Relaxed structures from a DFT study of these cases:
- Ni on Si's site in RuSi (Pm-3m)
- Ni on Ru's site in RuSi (Pm-3m)

They can include metastable forms and reference structures, such as a clean host or a free molecule. Learned potentials proposed many of the starting structures, and made any amorphous part.

A periodic cell (NiRu108Si107, net moment 1.5 μB), relaxed in r2SCAN:
216
Lattice="8.7415 8.7415 8.7415 -8.7415 8.7415 -8.7415 -8.7415 -8.7415 8.7415" pbc="T T T"
Si -7.285 7.344 -7.285
Ru -5.801 8.715 -5.801
Si -10.196 4.374 -4.373
Si -7.285 4.371 -4.372
Si -4.373 4.374 -4.373
Si -7.285 7.282 -4.368
Si -4.376 7.29 -4.376
Si -4.368 10.198 -4.368
Ru -8.741 2.913 -2.914
Ru -5.828 2.913 -2.914
Ru -8.741 5.825 -2.912
Ru -5.828 5.825 -2.912
Ru -2.914 5.828 -2.914
Ru -5.829 8.743 -2.904
Ru -2.912 8.742 -2.912
Ru -2.912 11.655 -2.912
Si -10.199 1.457 -1.455
Si -7.285 1.457 -1.457
Si -4.37 1.457 -1.455
Si -10.202 4.369 -1.455
Si -7.285 4.37 -1.456
Si -4.367 4.369 -1.455
Si -1.451 4.365 -1.451
Si -7.285 7.286 -1.457
Si -4.373 7.287 -1.46
Si -1.455 7.281 -1.455
Si -4.372 10.198 -1.457
Si -1.456 10.198 -1.456
Si -1.455 13.116 -1.455
Ru -11.645 0.001 0.001
Ru -8.738 0 0
Ru -5.831 0 0
Ru -2.924 0.001 0.001
Ru -11.645 2.913 0.001
Ru -8.738 2.914 0
Ru -5.831 2.914 0
Ru -2.924 2.913 0.001
Ru -0.026 2.94 -0.026
Ru -8.741 5.828 0.001
Ru -5.828 5.828 0.001
Ru -2.916 5.83 0
Ru 0.001 5.837 0.001
Ru -5.828 8.742 0.004
Ru -2.914 8.742 0.001
Ru 0 8.745 0
Ru -2.914 11.655 0.001
Ru 0 11.652 0
Ru 0.001 14.559 0.001
Si -10.199 -1.455 1.457
Si -7.285 -1.457 1.457
Si -4.37 -1.455 1.457
Si -13.172 1.457 1.457
Si -10.206 1.457 1.457
Si -7.285 1.457 1.457
Si -4.363 1.457 1.457
Si -1.397 1.457 1.457
Ni 1.457 1.457 1.457
Si 1.457 4.311 1.457
Si -10.199 4.369 1.457
Si -7.285 4.371 1.457
Si -4.37 4.369 1.457
Si -1.46 4.373 1.457
Si -7.285 7.284 1.457
Si -4.371 7.285 1.457
Si -1.455 7.284 1.457
Si 1.457 7.277 1.457
Si -4.37 10.198 1.457
Si -1.457 10.198 1.457
Si 1.457 10.198 1.457
Si -1.455 13.113 1.457
Si 1.457 13.12 1.457
Ru -8.741 -2.914 2.913
Ru -5.828 -2.914 2.913
Ru -11.645 0.001 2.913
Ru -8.738 0 2.914
Ru -5.831 0 2.914
Ru -2.924 0.001 2.913
Ru -0.026 -0.026 2.94
Ru -11.645 2.913 2.913
Ru -8.738 2.914 2.914
Ru -5.831 2.914 2.914
Ru -2.924 2.913 2.913
Ru -0.026 2.94 2.94
Ru 2.94 2.94 2.94
Ru -8.741 5.828 2.913
Ru -5.828 5.828 2.913
Ru -2.916 5.83 2.914
Ru 0.001 5.837 2.913
Ru 2.913 5.837 2.913
Ru -5.828 8.742 2.91
Ru -2.914 8.742 2.913
Ru 0 8.745 2.914
Ru 2.914 8.745 2.914
Ru -2.914 11.655 2.913
Ru 0 11.652 2.914
Ru 2.914 11.652 2.914
Ru 0.001 14.559 2.913
Ru 2.913 14.559 2.913
Si 1.457 1.457 4.311
Si -10.196 -4.373 4.374
Si -7.285 -4.372 4.371
Si -4.373 -4.373 4.374
Si -10.202 -1.455 4.369
Si -7.285 -1.456 4.37
Si -4.367 -1.455 4.369
Si -1.451 -1.451 4.365
Si -10.199 1.457 4.369
Si -7.285 1.457 4.371
Si -4.37 1.457 4.369
Si -1.46 1.457 4.373
Si -10.202 4.369 4.369
Si -7.285 4.37 4.37
Si -4.367 4.369 4.369
Si -1.451 4.365 4.365
Si 1.457 4.373 4.373
Si 4.365 4.365 4.365
Si -7.285 7.286 4.371
Si -4.373 7.287 4.374
Si -1.455 7.281 4.369
Si 1.457 7.284 4.369
Si 4.369 7.281 4.369
Si -4.372 10.198 4.371
Si -1.456 10.198 4.37
Si 1.457 10.198 4.371
Si 4.37 10.198 4.37
Ru -8.741 -2.912 5.825
Ru -5.828 -2.912 5.825
Ru -2.914 -2.914 5.828
Ru -8.741 0.001 5.828
Ru -5.828 0.001 5.828
Ru -2.916 0 5.83
Ru 0.001 0.001 5.837
Ru -8.741 2.913 5.828
Ru -5.828 2.913 5.828
Ru -2.916 2.914 5.83
Ru 0.001 2.913 5.837
Ru 2.913 2.913 5.837
Ru -8.741 5.825 5.825
Ru -5.828 5.825 5.825
Ru -2.914 5.828 5.828
Ru 0 5.83 5.83
Ru 2.914 5.83 5.83
Ru 5.828 5.828 5.828
Ru -5.829 8.743 5.818
Ru -2.912 8.742 5.825
Ru 0.001 8.742 5.828
Ru 2.913 8.742 5.828
Ru 5.825 8.742 5.825
Ru -2.912 11.655 5.825
Ru 5.825 11.655 5.825
Si -7.285 -7.285 7.344
Si -7.285 -4.368 7.282
Si -4.376 -4.376 7.29
Si -7.285 -1.457 7.286
Si -4.373 -1.46 7.287
Si -1.455 -1.455 7.281
Si -7.285 1.457 7.284
Si -4.371 1.457 7.285
Si -1.455 1.457 7.284
Si 1.457 1.457 7.277
Si -7.285 4.371 7.286
Si -4.373 4.374 7.287
Si -1.455 4.369 7.281
Si 1.457 4.369 7.284
Si 4.369 4.369 7.281
Si -7.285 7.282 7.282
Si -4.376 7.29 7.29
Si -1.46 7.287 7.287
Si 1.457 7.285 7.285
Si 4.374 7.287 7.287
Si 7.29 7.29 7.29
Si -4.368 10.198 7.282
Si 7.282 10.198 7.282
Ru -5.801 -5.801 8.715
Ru -5.829 -2.904 8.743
Ru -2.912 -2.912 8.742
Ru -5.828 0.004 8.742
Ru -2.914 0.001 8.742
Ru 0 0 8.745
Ru -5.828 2.91 8.742
Ru -2.914 2.913 8.742
Ru 0 2.914 8.745
Ru 2.914 2.914 8.745
Ru -5.829 5.818 8.743
Ru -2.912 5.825 8.742
Ru 0.001 5.828 8.742
Ru 2.913 5.828 8.742
Ru 5.825 5.825 8.742
Ru -5.801 8.715 8.715
Ru 8.715 8.715 8.715
Si -4.368 -4.368 10.198
Si -4.372 -1.457 10.198
Si -1.456 -1.456 10.198
Si -4.37 1.457 10.198
Si -1.457 1.457 10.198
Si 1.457 1.457 10.198
Si -4.372 4.371 10.198
Si -1.456 4.37 10.198
Si 1.457 4.371 10.198
Si 4.37 4.37 10.198
Si -4.368 7.282 10.198
Si 7.282 7.282 10.198
Ru -2.912 -2.912 11.655
Ru -2.914 0.001 11.655
Ru 0 0 11.652
Ru -2.914 2.913 11.655
Ru 0 2.914 11.652
Ru 2.914 2.914 11.652
Ru -2.912 5.825 11.655
Ru 5.825 5.825 11.655
Si -1.455 -1.455 13.116
Si -1.455 1.457 13.113
Si 1.457 1.457 13.12
Ru 0.001 0.001 14.559
Ru 0.001 2.913 14.559
Ru 2.913 2.913 14.559

A periodic cell (NiRu107Si108), relaxed in r2SCAN:
216
Lattice="8.7415 8.7415 8.7415 -8.7415 8.7415 -8.7415 -8.7415 -8.7415 8.7415" pbc="T T T"
Si -7.307 7.307 -7.307
Ru -8.741 5.835 -5.835
Ru -5.829 5.829 -5.829
Ru -5.835 8.741 -5.835
Si -10.197 4.373 -4.373
Si -7.286 4.373 -4.373
Si -4.371 4.371 -4.371
Si -7.282 7.282 -4.372
Si -4.373 7.286 -4.373
Si -4.373 10.197 -4.373
Ru -11.655 2.914 -2.914
Ru -8.741 2.914 -2.914
Ru -5.828 2.914 -2.914
Ru -2.913 2.913 -2.913
Ru -8.741 5.827 -2.917
Ru -5.828 5.828 -2.914
Ru -2.914 5.828 -2.914
Ru -5.827 8.741 -2.917
Ru -2.914 8.741 -2.914
Ru -2.914 11.655 -2.914
Si -13.113 1.459 -1.459
Si -10.199 1.457 -1.457
Si -7.284 1.457 -1.457
Si -4.37 1.459 -1.459
Si -10.199 4.371 -1.457
Si -7.284 4.371 -1.457
Si -4.368 4.368 -1.456
Si -1.459 4.37 -1.459
Si -7.284 7.284 -1.458
Si -4.371 7.284 -1.457
Si -1.457 7.284 -1.457
Si -4.371 10.199 -1.457
Si -1.457 10.199 -1.457
Si -1.459 13.113 -1.459
Si -1.434 1.434 -1.434
Ru -14.573 0 0
Ru -11.654 0 0
Ru -8.741 0 0
Ru -5.829 0 0
Ru -2.91 0 0
Ni 0 0 0
Ru -11.658 2.914 0
Ru -8.741 2.914 0
Ru -5.825 2.914 0
Ru -2.907 2.907 0
Ru 0 2.91 0
Ru -8.741 5.828 0
Ru -5.828 5.828 0
Ru -2.914 5.825 0
Ru 0 5.829 0
Ru -5.828 8.741 0
Ru -2.914 8.741 0
Ru 0 8.741 0
Ru -2.914 11.658 0
Ru 0 11.654 0
Ru 0 14.573 0
Si -1.434 -1.434 1.434
Si -1.434 1.434 1.434
Si 1.434 1.434 1.434
Si -13.113 -1.459 1.459
Si -10.199 -1.457 1.457
Si -7.284 -1.457 1.457
Si -4.37 -1.459 1.459
Si -13.113 1.459 1.459
Si -10.199 1.457 1.457
Si -7.284 1.457 1.457
Si -4.37 1.459 1.459
Si -10.199 4.371 1.457
Si -7.284 4.371 1.457
Si -4.368 4.368 1.456
Si -1.459 4.37 1.459
Si 1.459 4.37 1.459
Si -7.284 7.284 1.458
Si -4.371 7.284 1.457
Si -1.457 7.284 1.457
Si 1.457 7.284 1.457
Si -4.371 10.199 1.457
Si -1.457 10.199 1.457
Si 1.457 10.199 1.457
Si -1.459 13.113 1.459
Si 1.459 13.113 1.459
Ru -11.655 -2.914 2.914
Ru -8.741 -2.914 2.914
Ru -5.828 -2.914 2.914
Ru -2.913 -2.913 2.913
Ru -11.658 0 2.914
Ru -8.741 0 2.914
Ru -5.825 0 2.914
Ru -2.907 0 2.907
Ru 0 0 2.91
Ru -11.655 2.914 2.914
Ru -8.741 2.914 2.914
Ru -5.828 2.914 2.914
Ru -2.913 2.913 2.913
Ru 0 2.907 2.907
Ru 2.913 2.913 2.913
Ru -8.741 5.827 2.917
Ru -5.828 5.828 2.914
Ru -2.914 5.828 2.914
Ru 0 5.825 2.914
Ru 2.914 5.828 2.914
Ru -5.827 8.741 2.917
Ru -2.914 8.741 2.914
Ru 0 8.741 2.914
Ru 2.914 8.741 2.914
Ru -2.914 11.655 2.914
Ru 0 11.658 2.914
Ru 2.914 11.655 2.914
Si -10.197 -4.373 4.373
Si -7.286 -4.373 4.373
Si -4.371 -4.371 4.371
Si -10.199 -1.457 4.371
Si -7.284 -1.457 4.371
Si -4.368 -1.456 4.368
Si -1.459 -1.459 4.37
Si -10.199 1.457 4.371
Si -7.284 1.457 4.371
Si -4.368 1.456 4.368
Si -1.459 1.459 4.37
Si 1.459 1.459 4.37
Si -10.197 4.373 4.373
Si -7.286 4.373 4.373
Si -4.371 4.371 4.371
Si -1.456 4.368 4.368
Si 1.456 4.368 4.368
Si 4.371 4.371 4.371
Si -7.282 7.282 4.372
Si -4.373 7.286 4.373
Si -1.457 7.284 4.371
Si 1.457 7.284 4.371
Si 4.373 7.286 4.373
Si -4.373 10.197 4.373
Si -1.457 10.199 4.371
Si 1.457 10.199 4.371
Si 4.373 10.197 4.373
Ru -8.741 -5.835 5.835
Ru -5.829 -5.829 5.829
Ru -8.741 -2.917 5.827
Ru -5.828 -2.914 5.828
Ru -2.914 -2.914 5.828
Ru -8.741 0 5.828
Ru -5.828 0 5.828
Ru -2.914 0 5.825
Ru 0 0 5.829
Ru -8.741 2.917 5.827
Ru -5.828 2.914 5.828
Ru -2.914 2.914 5.828
Ru 0 2.914 5.825
Ru 2.914 2.914 5.828
Ru -8.741 5.835 5.835
Ru -5.829 5.829 5.829
Ru -2.914 5.828 5.828
Ru 0 5.828 5.828
Ru 2.914 5.828 5.828
Ru 5.829 5.829 5.829
Ru -5.835 8.741 5.835
Ru -2.917 8.741 5.827
Ru 0 8.741 5.828
Ru 2.917 8.741 5.827
Ru 5.835 8.741 5.835
Si -7.307 -7.307 7.307
Si -7.282 -4.372 7.282
Si -4.373 -4.373 7.286
Si -7.284 -1.458 7.284
Si -4.371 -1.457 7.284
Si -1.457 -1.457 7.284
Si -7.284 1.458 7.284
Si -4.371 1.457 7.284
Si -1.457 1.457 7.284
Si 1.457 1.457 7.284
Si -7.282 4.372 7.282
Si -4.373 4.373 7.286
Si -1.457 4.371 7.284
Si 1.457 4.371 7.284
Si 4.373 4.373 7.286
Si -7.307 7.307 7.307
Si -4.372 7.282 7.282
Si -1.458 7.284 7.284
Si 1.458 7.284 7.284
Si 4.372 7.282 7.282
Si 7.307 7.307 7.307
Ru -5.835 -5.835 8.741
Ru -5.827 -2.917 8.741
Ru -2.914 -2.914 8.741
Ru -5.828 0 8.741
Ru -2.914 0 8.741
Ru 0 0 8.741
Ru -5.827 2.917 8.741
Ru -2.914 2.914 8.741
Ru 0 2.914 8.741
Ru 2.914 2.914 8.741
Ru -5.835 5.835 8.741
Ru -2.917 5.827 8.741
Ru 0 5.828 8.741
Ru 2.917 5.827 8.741
Ru 5.835 5.835 8.741
Si -4.373 -4.373 10.197
Si -4.371 -1.457 10.199
Si -1.457 -1.457 10.199
Si -4.371 1.457 10.199
Si -1.457 1.457 10.199
Si 1.457 1.457 10.199
Si -4.373 4.373 10.197
Si -1.457 4.371 10.199
Si 1.457 4.371 10.199
Si 4.373 4.373 10.197
Ru -2.914 -2.914 11.655
Ru -2.914 0 11.658
Ru 0 0 11.654
Ru -2.914 2.914 11.655
Ru 0 2.914 11.658
Ru 2.914 2.914 11.655
Si -1.459 -1.459 13.113
Si -1.459 1.459 13.113
Si 1.459 1.459 13.113
Ru 0 0 14.573
